Relaxed surfaces of ZnFe5 (P4/mmm)

Miller indices refer to the conventional cell with roughly a = 2.9 Å, c = 8.8 Å. A slab's termination, or an adsorbate's site, needn't be the most stable one. Unless it was free, the lattice is the bulk crystal's, which may come from another functional.

A (001) slab (10 Fe and 2 Zn atoms, net moment 26.7 μB), relaxed in r2SCAN with the first 5 atoms held:
12
Lattice="2.9216 0 0 0 2.9216 0 0 0 29.5421" pbc="T T F"
Fe 1.461 1.461 12.529
Zn 0 0 14.024
Fe 1.461 1.461 15.518
Fe 0 0 16.839
Fe 1.461 1.461 18.248
Fe 1.461 1.461 7.069
Fe 0 0 8.358
Fe 1.461 1.461 9.791
Fe 0 0 11.196
Fe 0 0 19.646
Fe 1.461 1.461 20.994
Zn 0 0 22.432
